Relaxed point defects in Be3P2O8 (C2/c)

Each is one defect in a periodic cell, named by the atoms that it adds and removes. Nearby atoms may have rearranged, and its site needn't be the most stable one. Unless it was free, the lattice is the bulk crystal's, which may come from another functional.

One interstitial Au atom (AuBe24O64P16, charge +3), loosely relaxed in r2SCAN:
105
Lattice="-7.5787 -5.0562 0.0057 -7.5787 5.0562 0.0057 3.4057 0 -13.1118" pbc="T T T"
Be -4.041 -4.098 -12.391
O -3.631 -0.684 -12.371
O -7.385 1.839 -12.395
O -3.694 4.447 -12.435
O -2.944 -3.035 -12.262
Be -0.292 -1.662 -12.307
O -6.758 -0.558 -12.259
Be -4.1 0.904 -12.311
O 0.91 -0.642 -12.154
O 0.188 1.793 -12.249
O -3.03 2.067 -12.211
P -2.956 -1.757 -11.466
P -6.769 0.736 -11.492
P 0.974 0.656 -11.461
P -3.183 3.375 -11.476
O -5.202 -3.857 -11.18
O -1.484 -1.264 -11.191
O -9.307 -1.076 -11.156
O -5.305 1.19 -11.181
Au -8.304 -2.632 -10.491
O -7.512 0.651 -10.188
O -3.905 3.235 -10.176
O -3.63 -1.888 -10.133
O 0.153 0.629 -10.108
Be -1.267 -0.401 -9.763
Be -8.815 -0.07 -9.811
Be -5.079 2.224 -9.835
Be -4.852 -2.771 -9.732
O -6.334 3.146 -9.527
O -6.032 -1.806 -9.409
O -10.052 0.711 -9.423
O -2.416 0.666 -9.438
O -8.393 -1.443 -8.775
O -4.705 -3.844 -8.477
O -0.921 -1.315 -8.455
O -4.724 1.199 -8.473
P -6.932 -1.761 -8.197
P -3.258 0.734 -8.163
P -7.025 3.263 -8.195
P -10.826 0.76 -8.138
O -7.008 -3.068 -7.464
O -3.265 -0.589 -7.457
O -10.889 -0.532 -7.398
O -7.048 1.976 -7.425
Be -5.908 -4.176 -7.336
Be -2.143 -1.654 -7.328
Be -5.965 0.899 -7.334
O -6.348 4.335 -7.287
O -6.542 -0.629 -7.238
O -2.697 1.804 -7.182
O -10.229 1.852 -7.225
Be -10.641 -1.758 -6.583
O -5.29 -4.355 -5.786
O -1.478 -1.822 -5.797
O -4.816 -1.93 -5.659
Be -5.922 -0.848 -5.656
O -5.436 0.765 -5.663
Be -1.87 1.579 -5.721
Be -9.611 1.687 -5.696
Be -5.728 4.192 -5.717
O -9.321 -1.853 -5.58
O -8.591 0.526 -5.625
O -0.762 0.533 -5.601
O -4.5 3.056 -5.625
P -4.744 -3.209 -4.869
P -0.807 -0.785 -4.87
P -8.59 -0.718 -4.788
P -4.584 1.726 -4.821
O -3.171 1.141 -4.651
O -7.115 -1.196 -4.583
O -10.828 1.471 -4.585
O -6.908 3.777 -4.614
O -5.522 -3.134 -3.583
O -1.549 -0.708 -3.556
O -9.267 -0.513 -3.458
O -5.17 2.002 -3.417
Be -6.763 -2.226 -3.29
Be -2.889 0.067 -3.343
Be -10.517 0.448 -3.293
Be -6.644 2.84 -3.24
O -11.83 -0.427 -3.11
O -8.068 -3.061 -3.007
O -4.229 -0.713 -3.017
O -7.846 1.875 -2.953
O -2.695 1.267 -2.107
O -10.176 1.435 -1.974
O -6.363 3.91 -1.955
O -6.469 -1.251 -1.918
P -8.849 -3.285 -1.765
P -12.475 -0.63 -1.772
Be -4.264 1.77 -1.797
P -4.991 -0.75 -1.707
P -8.683 1.815 -1.697
O -11.719 -1.835 -1.064
O -5.034 0.624 -1.08
O -8.969 -1.984 -0.896
O -12.445 0.574 -0.889
O -8.67 3.111 -0.937
Be -7.627 4.236 -0.903
O -8.165 -4.299 -0.822
Be -7.671 -0.859 -0.826
O -8.138 0.697 -0.751
Be -11.38 1.717 -0.838
O -4.316 -1.758 -0.737
Be -10.406 -1.753 -0.06

One interstitial Au atom (AuBe24O64P16, charge +1), loosely relaxed in r2SCAN:
105
Lattice="-7.5787 -5.0562 0.0057 -7.5787 5.0562 0.0057 3.4057 0 -13.1118" pbc="T T T"
Be -4.161 -4.142 -12.384
Be -0.314 -1.698 -12.37
Be -7.881 -1.62 -12.365
O -3.604 -0.677 -12.371
O -7.38 1.807 -12.406
O -3.723 4.41 -12.434
O -3.053 -3.079 -12.285
O 0.794 -0.598 -12.303
Be -4.089 0.899 -12.331
O 0.126 1.798 -12.332
O -6.765 -0.576 -12.171
O -3.019 2.045 -12.241
P -3.028 -1.814 -11.481
P -6.766 0.747 -11.454
P 0.801 0.66 -11.496
P -3.091 3.365 -11.514
O -9.19 -1.127 -11.269
O -5.343 -3.878 -11.186
O -1.526 -1.432 -11.206
O -5.293 1.201 -11.177
O -3.767 -1.934 -10.176
O 0.09 0.378 -10.164
O -3.812 3.231 -10.193
O -7.517 0.7 -10.146
Au -1.24 2.159 -9.879
Be -5.02 -2.823 -9.833
Be -1.216 -0.579 -9.834
Be -8.801 -0.095 -9.822
Be -5.01 2.233 -9.838
O -6.234 -1.842 -9.486
O -2.519 0.373 -9.499
O -10.084 0.705 -9.508
O -6.265 3.115 -9.493
O -4.736 -3.855 -8.492
O -0.92 -1.439 -8.465
O -4.672 1.178 -8.485
O -8.423 -1.135 -8.397
P -6.949 -1.705 -8.162
P -10.843 0.749 -8.205
P -3.238 0.661 -8.173
P -6.998 3.234 -8.185
O -10.836 -0.576 -7.491
O -7.024 -3.028 -7.444
O -3.239 -0.596 -7.366
O -6.973 1.966 -7.387
Be -5.943 -4.164 -7.342
Be -2.134 -1.698 -7.301
Be -9.714 -1.62 -7.307
Be -5.865 0.903 -7.294
O -10.229 1.81 -7.253
O -2.563 1.801 -7.347
O -6.42 4.37 -7.297
O -6.305 -0.661 -7.245
O -5.337 -4.341 -5.787
O -1.53 -1.853 -5.761
O -9.112 -1.834 -5.783
Be -5.761 -0.845 -5.657
O -0.91 0.537 -5.661
O -5.287 0.723 -5.744
Be -9.606 1.639 -5.686
Be -1.983 1.65 -5.714
Be -5.801 4.198 -5.715
O -4.692 -1.963 -5.599
O -8.505 0.548 -5.646
O -4.689 3.11 -5.636
P -8.49 -0.733 -4.86
P -0.909 -0.741 -4.862
P -4.71 -3.263 -4.848
P -4.671 1.831 -4.842
O -7.014 -1.181 -4.598
O -10.819 1.318 -4.584
O -3.198 1.365 -4.599
O -7.011 3.865 -4.598
O -5.468 -3.164 -3.551
O -9.241 -0.628 -3.562
O -1.655 -0.608 -3.562
O -5.417 1.937 -3.54
Be -6.723 -2.235 -3.279
Be -10.507 0.274 -3.276
Be -2.926 0.297 -3.282
Be -6.708 2.816 -3.281
O -8.017 -3.111 -3.025
O -11.773 -0.629 -2.988
O -4.196 -0.609 -2.999
O -7.967 1.892 -3.007
O -6.418 -1.19 -1.957
O -10.193 1.32 -1.967
O -2.657 1.371 -1.97
O -6.418 3.871 -1.961
P -8.762 -3.219 -1.724
P -12.523 -0.733 -1.69
P -4.942 -0.738 -1.699
P -8.724 1.796 -1.709
O -8.742 3.098 -0.96
O -8.745 -1.942 -0.926
O -12.507 0.549 -0.906
O -4.942 0.539 -0.9
Be -11.406 1.64 -0.864
Be -3.867 1.649 -0.851
Be -7.674 4.218 -0.907
O -8.146 -4.325 -0.822
O -4.323 -1.851 -0.8
O -11.894 -1.834 -0.77
Be -7.63 -0.856 -0.843
O -8.099 0.716 -0.771

One interstitial Au atom (AuBe24O64P16, charge -1), loosely relaxed in r2SCAN:
105
Lattice="-7.5787 -5.0562 0.0057 -7.5787 5.0562 0.0057 3.4057 0 -13.1118" pbc="T T T"
O -3.616 4.399 -12.362
Be -4.146 -4.154 -12.27
O -3.869 -0.647 -12.345
O 0.884 -0.545 -12.306
Be -4.287 0.915 -12.305
O 0.137 1.788 -12.348
O -3.171 -2.963 -12.176
Be -7.901 -1.678 -12.234
O -3.131 1.988 -12.215
O -6.791 -0.642 -12.026
P 0.77 0.676 -11.464
P -3.265 -1.677 -11.382
P -3.055 3.269 -11.432
Au -8.251 2.189 -11.277
O -5.348 -3.92 -11.131
O -9.143 -1.409 -11.123
O -1.861 -1.124 -11.071
P -6.845 0.573 -11.098
O -5.342 1.12 -11.014
O 0.008 0.487 -10.191
O -3.999 -1.872 -10.083
O -3.816 3.179 -10.135
Be -5.104 -2.946 -9.783
Be -1.322 -0.256 -9.815
Be -5.032 2.213 -9.799
Be -8.779 -0.479 -9.686
O -7.298 0.111 -9.688
O -6.416 -2.203 -9.462
O -10.033 0.51 -9.476
O -2.484 0.734 -9.419
O -6.235 3.169 -9.427
O -4.718 -3.968 -8.467
O -0.958 -1.358 -8.488
O -8.589 -1.536 -8.395
O -4.754 1.165 -8.442
P -7.087 -1.921 -8.157
P -10.815 0.661 -8.196
P -3.288 0.728 -8.153
P -7.066 3.238 -8.184
Be -2.161 -1.689 -7.368
O -10.82 -0.596 -7.372
O -3.264 -0.6 -7.448
Be -6.009 0.807 -7.392
O -7.085 1.935 -7.43
Be -5.95 -4.253 -7.313
O -7.041 -3.163 -7.307
Be -9.763 -1.726 -7.278
O -6.442 -0.783 -7.297
O -10.192 1.79 -7.327
O -2.73 1.803 -7.186
O -6.489 4.326 -7.24
O -5.399 -4.411 -5.755
O -9.103 -1.882 -5.762
O -1.569 -1.88 -5.796
O -5.359 0.656 -5.793
Be -9.59 1.598 -5.762
O -4.719 -2.03 -5.681
Be -5.804 -0.92 -5.737
O -8.484 0.505 -5.653
O -1.005 0.513 -5.654
Be -2.071 1.632 -5.681
O -4.807 3.061 -5.654
Be -5.902 4.152 -5.683
P -4.713 -3.315 -4.901
P -8.469 -0.781 -4.869
P -0.992 -0.769 -4.868
P -4.785 1.777 -4.872
O -10.834 1.225 -4.74
O -6.996 -1.23 -4.597
O -3.29 1.385 -4.585
O -7.096 3.867 -4.564
O -5.409 -3.166 -3.57
O -9.227 -0.691 -3.582
O -1.788 -0.629 -3.605
O -5.539 1.895 -3.579
Be -10.493 0.223 -3.391
Be -6.686 -2.27 -3.261
Be -2.991 0.338 -3.314
Be -6.796 2.794 -3.217
O -4.318 -0.485 -3.113
O -7.969 -3.171 -2.999
O -11.743 -0.698 -3.001
O -8.042 1.972 -2.905
O -10.256 1.342 -2.316
O -6.392 -1.246 -1.913
O -2.625 1.333 -1.946
O -6.374 3.901 -1.938
P -4.931 -0.71 -1.751
P -8.739 -3.216 -1.701
P -12.467 -0.735 -1.682
P -8.905 1.834 -1.61
O -8.783 3.405 -1.164
Be -11.297 1.636 -1.076
O -8.782 -1.891 -0.997
O -4.105 -1.788 -1.016
Be -7.667 -0.795 -0.859
O -4.934 0.547 -0.918
O -12.435 0.577 -0.936
Be -7.555 4.308 -0.896
O -8.07 -4.256 -0.753
O -8.023 0.768 -0.846
Be -3.853 1.654 -0.806
O -11.878 -1.824 -0.733
Be -2.559 -1.659 -0.22
O -9.973 1.837 -0.202

One interstitial Au atom (AuBe24O64P16, charge -3), loosely relaxed in r2SCAN:
105
Lattice="-7.5787 -5.0562 0.0057 -7.5787 5.0562 0.0057 3.4057 0 -13.1118" pbc="T T T"
O -6.861 1.788 -12.904
O -3.41 -2.79 -12.611
Be -0.009 -1.844 -12.533
Be -4.083 0.875 -12.462
Be -4.164 -4.106 -12.398
O -3.732 -0.639 -12.371
O -3.55 4.447 -12.412
O 0.135 1.774 -12.33
O -3.013 2.05 -12.288
Be -7.854 -1.664 -12.21
O 0.82 -0.598 -12.203
O -6.77 -0.589 -12.125
P -6.77 0.851 -11.594
P -3.004 3.306 -11.477
P -2.872 -1.672 -11.357
P 0.796 0.683 -11.413
O -5.3 -3.92 -11.204
O -5.263 1.215 -11.213
O -9.1 -1.365 -11.117
O -1.85 -0.486 -11.114
Au -8.704 1.94 -10.965
O -3.852 -1.87 -10.164
O -3.819 3.212 -10.215
O 0.144 0.613 -10.067
Be -5.011 -2.846 -9.884
Be -5.029 2.217 -9.924
Be -1.287 -0.001 -9.789
Be -8.782 -0.552 -9.587
O -6.325 -2.153 -9.545
O -6.273 3.162 -9.518
O -10.038 0.44 -9.443
O -7.343 -0.09 -9.176
O -2.403 0.952 -9.243
O -4.814 1.147 -8.592
O -4.695 -3.94 -8.515
O -0.952 -1.26 -8.499
O -8.708 -1.709 -8.4
P -7.092 -1.725 -8.299
P -10.83 0.667 -8.182
P -7.065 3.287 -8.245
Be -6.462 0.646 -8.089
P -3.376 0.785 -8.127
O -3.316 -0.583 -7.49
O -7.093 1.983 -7.495
Be -5.968 -4.137 -7.409
O -6.974 -3.021 -7.417
Be -2.176 -1.638 -7.433
Be -9.815 -1.765 -7.263
O -10.836 -0.571 -7.33
O -10.197 1.818 -7.339
O -6.435 4.367 -7.315
O -6.409 -0.729 -7.236
O -2.952 1.833 -7.056
O -5.351 -4.364 -5.822
O -1.553 -1.848 -5.833
Be -5.79 -0.835 -5.761
Be -9.591 1.63 -5.782
Be -5.844 4.187 -5.768
O -9.146 -1.875 -5.736
O -8.515 0.509 -5.684
O -1.029 0.55 -5.696
O -4.701 -1.976 -5.634
Be -2.128 1.653 -5.644
O -4.794 3.081 -5.576
O -5.344 0.646 -5.536
P -4.723 -3.282 -4.909
P -8.486 -0.765 -4.879
P -0.978 -0.733 -4.915
P -4.757 1.796 -4.782
O -10.824 1.297 -4.682
O -7.031 -1.232 -4.592
O -7.067 3.944 -4.622
O -3.251 1.406 -4.495
O -5.472 -3.208 -3.599
O -9.222 -0.613 -3.581
O -1.759 -0.634 -3.634
O -5.419 2.028 -3.442
Be -6.742 -2.284 -3.28
Be -10.46 0.307 -3.336
Be -3.011 0.276 -3.295
Be -6.698 2.91 -3.287
O -7.944 1.99 -3.133
O -8.047 -3.197 -3.044
O -11.687 -0.632 -2.97
O -4.282 -0.618 -3.035
O -10.144 1.432 -2.194
O -2.704 1.279 -1.96
O -6.355 3.954 -1.967
O -6.397 -1.363 -1.897
P -8.67 1.877 -1.804
P -8.815 -3.3 -1.745
P -4.969 -0.78 -1.7
P -12.441 -0.726 -1.673
O -8.712 3.25 -1.159
O -8.83 -2.004 -0.997
Be -11.252 1.653 -1.032
O -4.212 -1.844 -0.86
O -4.975 0.511 -0.93
O -12.385 0.582 -0.93
O -8.048 0.871 -0.884
Be -7.583 4.234 -0.879
O -8.167 -4.378 -0.838
Be -3.899 1.618 -0.778
O -11.885 -1.836 -0.736
Be -7.413 -1.594 -0.438

One interstitial Au atom (AuBe24O64P16, charge -2, atomic moments summing to 0.7 μB), loosely relaxed in r2SCAN:
105
Lattice="-7.5787 -5.0562 0.0057 -7.5787 5.0562 0.0057 3.4057 0 -13.1118" pbc="T T T"
O -6.86 1.725 -12.85
O -3.406 -2.719 -12.563
Be 0.086 -1.886 -12.569
Be -4.154 -4.088 -12.391
Be -4.209 0.955 -12.419
O -3.553 4.469 -12.384
O -3.871 -0.581 -12.312
O 0.133 1.771 -12.332
Be -7.881 -1.668 -12.221
O 0.837 -0.6 -12.211
O -3.07 2.059 -12.237
O -6.84 -0.578 -12.026
P -3.052 -1.606 -11.378
P 0.788 0.678 -11.428
P -6.854 0.83 -11.409
P -3.017 3.328 -11.443
O -5.311 -3.909 -11.193
O -9.103 -1.373 -11.104
O -1.89 -0.596 -11.116
O -5.339 1.26 -11.126
Au -8.73 2.031 -10.967
O -3.814 3.255 -10.168
O -3.896 -1.901 -10.128
O 0.112 0.597 -10.092
Be -5.025 2.273 -9.891
Be -5.031 -2.919 -9.85
Be -1.289 -0.06 -9.78
Be -8.643 -0.479 -9.675
O -7.177 0.204 -9.626
O -6.342 -2.183 -9.465
O -6.266 3.203 -9.502
O -9.959 0.457 -9.418
O -2.393 0.928 -9.28
O -4.784 1.165 -8.58
O -4.677 -3.996 -8.508
O -0.951 -1.268 -8.487
O -8.558 -1.599 -8.405
Be -6.413 0.623 -8.273
P -7.053 -1.976 -8.168
P -10.783 0.66 -8.177
P -7.073 3.241 -8.236
P -3.346 0.79 -8.136
O -7.121 1.896 -7.567
O -3.302 -0.572 -7.487
Be -5.891 -4.298 -7.35
Be -2.17 -1.635 -7.4
O -6.452 -0.778 -7.354
O -6.988 -3.211 -7.321
Be -9.763 -1.745 -7.261
O -10.789 -0.582 -7.332
O -10.208 1.824 -7.322
O -6.433 4.275 -7.26
O -2.869 1.842 -7.092
O -5.311 -4.433 -5.796
O -1.545 -1.848 -5.821
Be -5.805 -0.833 -5.789
Be -9.592 1.639 -5.756
O -4.761 -2.021 -5.7
O -9.108 -1.881 -5.746
O -8.519 0.515 -5.68
O -1.011 0.541 -5.663
Be -5.838 4.126 -5.707
O -5.331 0.62 -5.591
Be -2.11 1.644 -5.631
O -4.769 3.043 -5.573
P -4.729 -3.296 -4.912
P -8.487 -0.755 -4.87
P -0.965 -0.744 -4.887
P -4.755 1.751 -4.792
O -10.825 1.325 -4.662
O -7.024 -1.21 -4.594
O -7.058 3.913 -4.594
O -3.248 1.365 -4.503
O -5.486 -3.198 -3.612
O -9.24 -0.623 -3.583
O -1.745 -0.648 -3.607
O -5.437 1.966 -3.459
Be -6.741 -2.271 -3.275
Be -10.476 0.303 -3.317
Be -3.001 0.256 -3.281
Be -6.705 2.864 -3.269
O -7.972 1.978 -3.111
O -8.049 -3.173 -3.03
O -11.712 -0.637 -2.964
O -4.276 -0.636 -3.013
O -10.162 1.409 -2.162
O -6.369 3.917 -1.951
O -6.397 -1.355 -1.866
O -2.695 1.274 -1.949
P -8.697 1.873 -1.782
P -8.815 -3.286 -1.733
P -4.948 -0.8 -1.671
P -12.461 -0.739 -1.663
O -8.734 3.247 -1.13
O -8.845 -1.99 -0.978
Be -11.25 1.595 -0.969
O -4.961 0.487 -0.892
O -12.423 0.564 -0.912
O -8.053 0.872 -0.866
Be -7.595 4.232 -0.87
O -8.138 -4.35 -0.821
O -4.203 -1.875 -0.84
Be -3.897 1.611 -0.781
O -11.888 -1.847 -0.729
Be -7.454 -1.475 -0.486

One interstitial Au atom (AuBe24O64P16, atomic moments summing to 0.8 μB), loosely relaxed in r2SCAN:
105
Lattice="-7.5787 -5.0562 0.0057 -7.5787 5.0562 0.0057 3.4057 0 -13.1118" pbc="T T T"
O -6.926 1.796 -12.909
O -3.868 -0.63 -12.385
O 0.124 1.772 -12.363
O -3.633 4.384 -12.374
Be -4.157 -4.158 -12.291
O 0.897 -0.56 -12.331
Be -4.269 0.925 -12.303
O -3.179 -2.955 -12.195
Be -7.922 -1.708 -12.236
O -3.131 1.989 -12.231
O -6.809 -0.659 -12.048
P 0.767 0.663 -11.482
P -3.28 -1.663 -11.405
P -3.062 3.264 -11.433
O -5.356 -3.917 -11.154
Au -8.284 2.151 -11.18
O -9.154 -1.405 -11.126
O -1.885 -1.119 -11.061
P -6.815 0.552 -11.136
O -5.336 1.11 -11.029
O 0.012 0.477 -10.204
O -4.042 -1.848 -10.125
O -3.824 3.176 -10.142
Be -5.121 -2.938 -9.802
Be -1.327 -0.236 -9.813
Be -5.031 2.209 -9.783
Be -8.777 -0.493 -9.68
O -7.292 0.118 -9.725
O -6.432 -2.193 -9.462
O -10.009 0.532 -9.476
O -6.263 3.146 -9.458
O -2.483 0.754 -9.429
O -4.704 -3.94 -8.486
O -0.949 -1.339 -8.485
O -8.578 -1.517 -8.379
O -4.748 1.183 -8.44
P -10.805 0.684 -8.199
P -3.278 0.745 -8.157
P -7.057 3.249 -8.188
P -7.081 -1.92 -8.144
O -3.257 -0.584 -7.455
Be -2.156 -1.671 -7.362
O -10.818 -0.58 -7.389
Be -5.999 0.82 -7.382
O -7.074 1.951 -7.426
Be -5.921 -4.233 -7.324
O -7.025 -3.156 -7.291
Be -9.765 -1.708 -7.272
O -6.429 -0.771 -7.305
O -10.195 1.808 -7.313
O -6.451 4.337 -7.265
O -2.713 1.814 -7.189
O -5.335 -4.4 -5.77
O -1.551 -1.857 -5.79
O -5.354 0.669 -5.788
Be -9.585 1.621 -5.752
O -4.706 -2.01 -5.663
O -9.123 -1.86 -5.74
Be -5.8 -0.909 -5.738
Be -2.051 1.643 -5.687
O -4.761 3.065 -5.664
Be -5.845 4.167 -5.719
O -8.489 0.521 -5.649
O -0.975 0.536 -5.644
P -4.702 -3.295 -4.886
P -8.475 -0.76 -4.862
P -0.959 -0.749 -4.872
P -4.745 1.781 -4.885
O -10.81 1.278 -4.663
O -7.004 -1.218 -4.598
O -3.261 1.361 -4.601
O -7.051 3.893 -4.592
O -5.428 -3.169 -3.57
O -9.214 -0.638 -3.558
O -1.729 -0.635 -3.583
O -5.475 1.928 -3.579
Be -10.505 0.24 -3.354
Be -6.703 -2.272 -3.276
Be -2.975 0.319 -3.326
Be -6.7 2.864 -3.307
O -4.305 -0.503 -3.125
O -7.963 1.964 -3.073
O -7.983 -3.173 -3.008
O -11.754 -0.666 -2.979
O -10.191 1.353 -2.173
O -2.64 1.325 -1.963
O -6.401 -1.239 -1.927
O -6.404 3.871 -1.947
P -4.931 -0.718 -1.769
P -8.754 1.803 -1.818
P -8.748 -3.247 -1.712
P -12.497 -0.744 -1.672
O -8.808 3.188 -1.081
O -8.771 -1.937 -0.979
O -4.11 -1.803 -1.034
Be -11.363 1.62 -0.973
Be -7.672 -0.833 -0.868
O -4.946 0.537 -0.937
O -12.501 0.568 -0.933
O -8.113 0.776 -0.868
Be -7.59 4.244 -0.865
O -8.108 -4.323 -0.777
Be -3.861 1.641 -0.822
O -11.904 -1.832 -0.733
Be -2.639 -1.739 -0.146

One interstitial Au atom (AuBe24O64P16, charge +2, atomic moments summing to 0.9 μB), loosely relaxed in r2SCAN:
105
Lattice="-7.5787 -5.0562 0.0057 -7.5787 5.0562 0.0057 3.4057 0 -13.1118" pbc="T T T"
Be -6.991 -1.827 -13.093
Be -4.075 -4.111 -12.353
O -3.623 -0.677 -12.383
O -7.37 1.836 -12.415
O -3.732 4.446 -12.447
O -2.98 -3.038 -12.272
Be -0.276 -1.667 -12.307
O -6.759 -0.561 -12.266
Be -4.105 0.916 -12.307
O 0.344 1.786 -12.33
O 0.913 -0.659 -12.183
O -3.056 2.087 -12.215
P -2.977 -1.766 -11.467
P -6.784 0.725 -11.496
P 0.96 0.65 -11.484
P -3.19 3.4 -11.468
O -1.497 -1.31 -11.197
O -5.315 1.176 -11.179
O -5.2 -3.905 -11.125
O -9.37 -1.049 -11.109
Au -0.892 2.341 -10.435
O 0.124 0.524 -10.15
O -7.543 0.678 -10.205
O -3.939 3.23 -10.181
O -3.682 -1.882 -10.149
Be -4.921 -2.778 -9.763
Be -1.229 -0.433 -9.793
Be -8.824 -0.098 -9.775
Be -5.088 2.212 -9.849
O -6.34 3.119 -9.516
O -6.106 -1.811 -9.445
O -2.431 0.607 -9.445
O -10.076 0.739 -9.423
O -8.376 -1.233 -8.62
O -4.729 -3.809 -8.457
O -4.713 1.195 -8.47
O -0.925 -1.341 -8.446
P -6.966 -1.701 -8.2
P -3.255 0.718 -8.167
P -7.024 3.257 -8.189
P -10.851 0.779 -8.145
O -7.042 -3.024 -7.466
O -3.256 -0.586 -7.427
O -10.93 -0.515 -7.402
O -7.023 1.984 -7.392
Be -5.947 -4.133 -7.347
Be -2.142 -1.663 -7.327
Be -5.94 0.9 -7.325
O -6.36 4.352 -7.293
O -6.409 -0.63 -7.227
O -2.686 1.806 -7.204
O -10.239 1.853 -7.212
Be -10.623 -1.748 -6.616
O -5.308 -4.339 -5.784
O -1.471 -1.834 -5.792
Be -5.881 -0.851 -5.675
Be -1.864 1.584 -5.742
Be -9.606 1.673 -5.702
Be -5.725 4.201 -5.736
O -9.313 -1.852 -5.598
O -4.768 -1.924 -5.623
O -8.574 0.521 -5.639
O -0.765 0.527 -5.616
O -5.416 0.776 -5.644
O -4.491 3.073 -5.631
P -4.732 -3.216 -4.86
P -0.804 -0.786 -4.876
P -8.57 -0.725 -4.806
P -4.575 1.749 -4.816
O -3.161 1.162 -4.656
O -7.098 -1.207 -4.601
O -10.82 1.436 -4.587
O -6.903 3.784 -4.617
O -5.506 -3.139 -3.57
O -1.545 -0.7 -3.564
O -9.248 -0.522 -3.474
O -5.157 2.016 -3.41
Be -6.751 -2.227 -3.291
Be -2.877 0.09 -3.342
Be -10.505 0.422 -3.29
Be -6.63 2.843 -3.236
O -11.817 -0.443 -3.097
O -8.055 -3.064 -3.013
O -4.216 -0.698 -3.019
O -7.837 1.874 -2.965
O -2.682 1.281 -2.121
O -10.167 1.424 -1.988
O -6.356 3.907 -1.954
O -6.46 -1.239 -1.933
P -8.836 -3.27 -1.763
P -12.464 -0.643 -1.753
Be -4.236 1.769 -1.758
P -4.98 -0.749 -1.71
P -8.677 1.818 -1.707
O -5.024 0.62 -1.07
O -11.715 -1.841 -1.044
O -8.679 3.121 -0.968
O -8.948 -1.963 -0.915
O -12.437 0.572 -0.888
Be -7.631 4.242 -0.893
O -8.168 -4.293 -0.826
Be -7.669 -0.856 -0.827
O -8.13 0.704 -0.761
Be -11.369 1.71 -0.838
O -4.32 -1.769 -0.748
